Relaxed structures from a DFT study of a free-standing (011) film of 8 cation layers cut from polar orthorhombic (Pca21) HfO2; polar axis c, 1×2 cell, with 1 × (O²⁻ added on the positive face and O²⁻ taken off on the negative face) per 74 Å² cell

They can include metastable forms, forms that only their symmetry keeps from distorting, and reference structures, such as a clean host or a free molecule. Many lattices were held, and may come from another functional. Learned potentials proposed many of the starting structures, and made any amorphous part.

A film (32 Hf and 64 O atoms), relaxed in r2SCAN+rVV10:
96
Lattice="5.2247 0 0 0 14.2169 0 0 0 27.9" pbc="T T F"
O 0.093 5.37 7.011
O 4.054 1.668 7.486
O 4.001 8.727 7.608
O 1.299 8.818 7.704
O 1.334 2 7.871
Hf 5.067 3.53 7.949
Hf 0.049 7.138 7.898
Hf 0.205 0.3 8.027
O 0.883 12.47 7.974
O 3.56 11.493 8.095
Hf 0.024 10.454 8.189
O 3.168 3.922 8.531
O 3.866 6.809 9.326
Hf 2.726 8.698 9.257
O 3.936 14.025 9.286
Hf 2.837 1.797 9.396
Hf 2.469 12.454 9.45
O 0.539 4.534 9.501
O 1.284 7.088 9.556
O 1.382 0.177 9.671
O 1.601 10.471 9.765
O 4.765 2.259 9.931
Hf 2.431 5.209 9.873
O 4.434 9.74 9.894
O 2.185 3.112 10.831
O 3.852 12.153 11.058
Hf 5.033 14.149 11.246
O 3.887 5.148 11.3
Hf 5.005 6.988 11.303
O 1.261 12.484 11.337
Hf 0.223 3.523 11.423
O 3.205 8.084 11.438
O 3.212 0.759 11.524
Hf 0.158 10.677 11.476
O 1.308 5.535 11.661
O 0.7 8.664 11.982
O 0.588 1.469 12.249
Hf 2.783 12.323 12.943
O 4.018 3.369 12.992
O 3.973 10.416 12.952
Hf 2.468 1.805 13.074
Hf 2.795 5.206 13.151
Hf 2.447 8.817 13.182
O 1.39 10.734 13.209
O 4.623 13.306 13.19
O 1.36 3.66 13.307
O 4.518 6.492 13.3
O 1.993 13.953 13.778
O 1.95 6.914 13.914
O 3.885 1.538 14.66
O 3.825 8.717 14.812
Hf 5.017 10.544 14.85
Hf 0.211 14.209 14.813
Hf 5.096 3.385 14.851
O 1.288 1.825 14.982
Hf 0.157 7.121 15.042
O 3.249 11.681 14.983
O 3.308 4.528 15.091
O 1.2 9.007 15.077
O 0.686 12.218 15.549
O 0.665 5.119 15.557
O 3.987 13.931 16.368
Hf 2.807 1.671 16.501
O 3.96 6.891 16.57
Hf 2.745 8.773 16.631
Hf 2.404 5.292 16.734
Hf 2.433 12.352 16.662
O 1.403 0.037 16.751
O 4.601 2.686 16.845
O 1.382 7.177 16.847
O 4.455 10.098 16.868
O 1.896 3.27 17.322
O 1.884 10.496 17.444
Hf 5.064 14.108 18.107
O 3.833 4.975 18.227
O 3.783 12.401 18.448
O 3.337 1.004 18.451
Hf 5.003 6.856 18.496
O 1.256 5.339 18.595
O 3.311 8.214 18.571
Hf 0.152 3.468 18.696
Hf 0.015 10.613 18.704
O 1.064 12.542 18.724
O 0.638 8.655 19.045
O 0.707 1.39 19.139
Hf 2.506 1.673 20.102
O 3.925 3.167 20.133
Hf 2.767 5.15 20.075
Hf 2.563 12.154 20.075
Hf 2.302 8.771 20.159
O 3.768 10.442 20.16
O 4.498 6.17 20.258
O 1.483 3.479 20.368
O 1.283 10.652 20.479
O 2.089 6.958 20.85
O 2.682 13.985 20.889

A film (32 Hf and 64 O atoms), relaxed in r2SCAN+rVV10:
96
Lattice="5.2247 0 0 0 14.2169 0 0 0 27.9" pbc="T T F"
O 0.115 5.377 7.014
O 4.08 1.677 7.485
O 4.025 8.731 7.618
O 1.323 8.821 7.715
O 1.36 2.007 7.869
Hf 5.093 3.538 7.948
Hf 0.073 7.142 7.911
Hf 0.23 0.306 8.022
O 0.907 12.477 7.971
O 3.585 11.502 8.093
Hf 0.046 10.457 8.194
O 3.196 3.926 8.54
O 3.892 6.816 9.337
Hf 2.75 8.7 9.268
O 3.96 14.033 9.281
Hf 2.862 1.805 9.394
Hf 2.492 12.458 9.446
O 0.569 4.534 9.501
O 1.312 7.09 9.566
O 1.406 0.184 9.666
O 1.624 10.481 9.766
O 4.792 2.259 9.937
Hf 2.46 5.219 9.878
O 4.453 9.752 9.9
O 2.21 3.113 10.838
O 3.875 12.163 11.058
Hf 5.054 14.162 11.235
O 3.915 5.16 11.309
Hf 5.036 6.999 11.341
O 1.282 12.496 11.339
Hf 0.25 3.533 11.421
O 3.23 0.771 11.516
O 3.238 8.082 11.457
Hf 0.185 10.683 11.481
O 1.334 5.531 11.661
O 0.739 8.68 11.973
O 0.602 1.481 12.26
Hf 2.807 12.332 12.936
O 4.036 3.383 12.993
O 4.003 10.411 12.956
Hf 2.487 1.81 13.064
Hf 2.822 5.239 13.153
Hf 2.472 8.816 13.201
O 1.421 10.737 13.213
O 4.641 13.336 13.173
O 1.392 3.667 13.315
O 4.561 6.497 13.338
O 2.02 13.975 13.777
O 1.962 6.926 13.893
O 3.89 1.558 14.667
Hf 5.106 3.395 14.818
O 3.857 8.693 14.843
Hf 0.227 14.207 14.8
Hf 5.053 10.541 14.853
O 3.289 11.713 14.94
O 1.286 1.831 15.013
O 3.353 4.604 15.101
Hf 0.209 7.103 15.131
O 1.227 9 15.104
O 0.706 12.245 15.503
O 0.715 5.087 15.562
O 4.019 13.961 16.37
Hf 2.803 1.636 16.498
Hf 2.464 12.329 16.624
Hf 2.807 8.785 16.652
O 1.425 0.01 16.792
O 4.544 2.792 16.823
Hf 2.415 5.221 16.757
O 4.162 6.946 16.774
O 1.614 7.104 16.79
O 4.468 10.198 16.84
O 1.899 3.209 17.395
O 1.888 10.524 17.359
Hf 5.069 14.017 18.123
O 3.708 12.426 18.396
O 3.395 1.052 18.47
O 3.678 5.067 18.46
O 0.989 5.197 18.528
O 3.439 8.528 18.638
Hf 5.214 3.338 18.686
Hf 0.076 10.563 18.701
Hf 4.895 6.877 18.834
O 0.746 8.617 18.829
O 1.032 12.475 18.822
O 0.67 1.338 19.149
Hf 2.41 5.058 20.045
Hf 2.452 1.62 20.097
Hf 2.665 12.101 20.112
O 3.774 3.205 20.184
Hf 2.238 8.454 20.165
O 4.142 10.803 20.334
O 1.298 3.413 20.426
O 1.58 10.387 20.422
O 1.162 6.738 20.452
O 3.651 6.76 20.458
O 2.704 13.986 20.886

A film (32 Hf and 64 O atoms), relaxed in r2SCAN+rVV10:
96
Lattice="5.2247 0 0 0 14.2169 0 0 0 27.9" pbc="T T F"
O 0.093 5.372 7.017
O 4.056 1.675 7.488
O 4 8.725 7.62
O 1.297 8.815 7.717
O 1.335 2.006 7.872
Hf 0.048 7.137 7.914
Hf 0.205 0.304 8.025
Hf 5.069 3.535 7.952
O 0.883 12.475 7.972
O 3.562 11.502 8.089
Hf 0.021 10.454 8.193
O 3.172 3.922 8.543
O 3.867 6.809 9.34
Hf 2.725 8.694 9.27
O 3.935 14.032 9.283
Hf 2.838 1.802 9.398
Hf 2.468 12.456 9.444
O 0.542 4.53 9.507
O 1.287 7.083 9.569
O 1.382 0.182 9.668
O 1.599 10.478 9.764
O 4.768 2.252 9.945
Hf 2.434 5.211 9.884
O 4.424 9.752 9.898
O 2.186 3.112 10.839
O 3.852 12.164 11.056
Hf 5.03 14.164 11.239
O 3.888 5.152 11.316
Hf 5.01 6.989 11.339
O 1.256 12.496 11.336
Hf 0.227 3.525 11.431
O 3.204 0.767 11.524
O 3.211 8.078 11.453
Hf 0.16 10.682 11.476
O 1.308 5.524 11.669
O 0.71 8.675 11.97
O 0.582 1.478 12.264
O 3.974 10.411 12.947
Hf 2.781 12.336 12.93
O 4.017 3.374 13.006
Hf 2.466 1.802 13.079
Hf 2.797 5.228 13.161
Hf 2.443 8.812 13.192
O 1.395 10.736 13.207
O 4.617 13.337 13.177
O 1.372 3.656 13.325
O 4.534 6.493 13.335
O 1.992 13.972 13.782
O 1.942 6.922 13.897
O 3.865 1.549 14.686
Hf 5.088 3.39 14.837
O 3.823 8.701 14.834
Hf 5.022 10.545 14.838
Hf 0.202 14.199 14.814
O 3.262 11.719 14.93
O 1.262 1.82 15.027
O 3.337 4.594 15.107
Hf 0.175 7.093 15.124
O 1.186 8.998 15.095
O 0.69 12.24 15.498
O 0.706 5.085 15.565
O 3.996 13.943 16.391
Hf 2.776 1.637 16.518
Hf 2.759 8.786 16.629
Hf 2.443 12.316 16.621
O 4.106 6.914 16.735
O 4.53 2.777 16.844
Hf 2.416 5.247 16.763
O 1.558 7.114 16.799
O 4.419 10.227 16.822
O 1.398 14.213 16.816
O 1.889 3.224 17.394
O 1.849 10.531 17.368
Hf 5.031 14.029 18.146
O 3.661 12.415 18.45
O 3.356 1.039 18.485
O 3.69 5.077 18.466
O 1.004 5.22 18.542
O 3.442 8.497 18.566
Hf 5.221 3.365 18.697
Hf 5.195 10.541 18.707
Hf 4.937 6.904 18.824
O 0.76 8.661 18.809
O 0.941 12.463 18.858
O 0.652 1.353 19.161
Hf 2.435 1.634 20.113
Hf 2.433 5.119 20.053
Hf 2.299 8.591 20.134
Hf 2.542 12.08 20.108
O 3.786 3.191 20.187
O 3.853 10.518 20.258
O 1.319 3.45 20.424
O 1.245 6.827 20.422
O 3.719 6.8 20.445
O 1.363 10.442 20.458
O 2.64 13.961 20.883

A film (32 Hf and 64 O atoms), relaxed in r2SCAN+rVV10:
96
Lattice="5.2247 0 0 0 14.2169 0 0 0 27.9" pbc="T T F"
O 0.091 12.492 6.998
O 4.04 8.763 7.505
O 3.997 1.647 7.611
O 1.293 1.736 7.71
Hf 0.044 0.049 7.876
O 1.321 9.107 7.886
Hf 5.058 10.644 7.937
O 0.882 5.378 8.01
O 3.559 4.423 8.131
Hf 0.192 7.41 8.075
Hf 0.019 3.374 8.208
O 3.156 11.037 8.492
Hf 2.723 1.605 9.256
O 3.93 6.931 9.348
O 3.86 13.923 9.298
Hf 2.826 8.91 9.403
Hf 2.463 5.364 9.502
O 0.521 11.654 9.481
O 1.276 14.201 9.537
O 1.379 7.299 9.714
O 1.597 3.377 9.786
Hf 2.42 12.308 9.838
O 4.42 2.659 9.906
O 4.749 9.384 9.935
O 2.17 10.253 10.795
O 3.842 5.073 11.12
Hf 5.019 7.043 11.317
O 3.884 12.237 11.265
Hf 5.008 14.087 11.252
O 3.21 0.961 11.41
O 1.252 5.393 11.388
Hf 0.219 10.625 11.419
Hf 0.153 3.583 11.495
O 3.208 7.897 11.594
O 1.302 12.63 11.636
O 0.691 1.544 11.967
O 0.6 8.601 12.265
O 3.978 3.32 12.962
Hf 2.788 5.232 13.027
O 3.998 10.451 13.007
Hf 2.46 1.724 13.143
Hf 2.787 12.285 13.098
O 1.397 3.62 13.214
Hf 2.443 8.882 13.162
O 4.534 13.538 13.248
O 4.604 6.247 13.277
O 1.346 10.764 13.332
O 1.968 6.861 13.873
O 1.97 13.995 13.855
O 3.86 1.566 14.721
O 3.856 8.665 14.782
Hf 5.048 3.412 14.876
Hf 5.057 10.497 14.858
Hf 0.188 14.215 14.911
O 1.237 1.848 14.997
O 3.264 4.519 15.033
Hf 0.181 7.09 14.987
O 1.247 8.969 15.104
O 3.288 11.674 15.081
O 0.661 5.092 15.568
O 0.685 12.221 15.593
O 3.968 13.942 16.437
Hf 2.791 1.682 16.548
O 3.977 6.863 16.542
Hf 2.774 8.736 16.619
Hf 2.42 5.28 16.716
Hf 2.412 12.345 16.729
O 1.389 0.054 16.817
O 1.389 7.143 16.822
O 4.578 2.728 16.856
O 4.485 10.02 16.896
O 1.881 3.268 17.346
O 1.904 10.47 17.471
O 3.836 4.965 18.223
Hf 5.058 14.099 18.171
O 3.345 1.027 18.491
Hf 5.012 6.837 18.47
O 3.793 12.38 18.486
O 1.275 5.34 18.598
O 3.301 8.156 18.571
Hf 0.154 3.484 18.727
Hf 0.029 10.575 18.714
O 1.078 12.52 18.747
O 0.643 8.622 19.064
O 0.705 1.392 19.18
Hf 2.505 1.677 20.141
Hf 2.779 5.155 20.084
Hf 2.571 12.122 20.108
O 3.923 3.174 20.161
O 4.525 6.142 20.244
Hf 2.317 8.742 20.166
O 3.776 10.406 20.171
O 1.484 3.487 20.39
O 1.292 10.623 20.499
O 2.123 6.946 20.895
O 2.689 13.969 20.902

A film (32 Hf and 64 O atoms), relaxed in r2SCAN+rVV10:
96
Lattice="5.2247 0 0 0 14.2169 0 0 0 28" pbc="T T F"
O 0.092 12.505 6.996
O 4.042 8.755 7.49
O 4.007 1.65 7.621
O 1.304 1.74 7.716
Hf 0.051 0.052 7.889
O 1.325 9.101 7.872
Hf 5.057 10.648 7.927
O 0.886 5.366 8.012
Hf 0.197 7.402 8.062
Hf 0.028 3.364 8.225
O 3.558 4.398 8.153
O 3.157 11.059 8.466
Hf 2.729 1.61 9.266
O 3.942 6.917 9.337
O 3.866 13.941 9.316
Hf 2.831 8.903 9.377
O 1.286 0 9.549
Hf 2.466 5.354 9.51
O 0.532 11.676 9.462
O 1.38 7.29 9.705
O 1.599 3.371 9.805
Hf 2.434 12.323 9.831
O 4.437 2.635 9.93
O 4.747 9.418 9.885
O 2.18 10.254 10.764
O 3.844 5.047 11.129
Hf 5.03 7.015 11.309
O 3.896 12.267 11.263
Hf 5.014 14.112 11.281
O 1.256 5.374 11.395
Hf 0.227 10.642 11.371
O 3.209 0.968 11.461
Hf 0.157 3.566 11.523
O 3.217 7.878 11.547
O 1.31 12.65 11.631
O 0.706 1.553 12.004
O 0.598 8.607 12.2
O 3.996 10.459 12.937
O 3.981 3.301 13.008
Hf 2.787 5.221 13.038
Hf 2.441 8.879 13.087
Hf 2.805 12.326 13.095
Hf 2.453 1.706 13.206
O 1.396 3.614 13.257
O 4.611 6.233 13.273
O 1.373 10.771 13.28
O 4.543 13.577 13.284
O 1.957 6.845 13.848
O 1.955 13.997 13.918
O 3.877 8.615 14.646
Hf 5.087 10.496 14.727
O 3.83 1.564 14.827
Hf 5.025 3.421 14.902
Hf 0.169 7.069 14.992
O 1.258 8.918 15.003
O 3.344 11.709 15.031
Hf 0.167 14.195 15.026
O 1.203 1.85 15.09
O 3.27 4.582 15.056
O 0.688 5.105 15.586
O 0.683 12.189 15.597
Hf 2.811 8.658 16.468
O 3.979 6.875 16.56
O 4.009 13.951 16.604
Hf 2.753 1.643 16.651
Hf 2.405 5.294 16.746
O 4.545 9.89 16.657
Hf 2.473 12.401 16.704
O 1.403 0.017 16.883
O 4.492 2.884 16.885
O 1.394 7.199 16.945
O 1.909 10.403 17.189
O 1.923 3.304 17.429
Hf 0.212 10.597 18.228
O 3.847 12.018 18.302
O 3.731 5.242 18.455
O 1.03 5.271 18.536
O 3.435 8.488 18.519
Hf 5.058 13.968 18.483
O 3.316 1.007 18.617
Hf 5.208 3.467 18.709
O 1.297 12.383 18.676
Hf 5.04 7.002 18.819
O 0.652 1.513 19.079
O 0.664 8.972 19.289
Hf 2.482 5.146 20.042
Hf 2.328 1.744 20.176
O 3.745 3.328 20.166
Hf 2.479 8.537 20.202
Hf 2.821 12.45 20.191
O 4.583 13.263 20.302
O 1.281 6.846 20.374
O 1.273 3.571 20.471
O 3.786 6.882 20.483
O 2.747 10.487 20.746
O 2.145 14.18 21.004
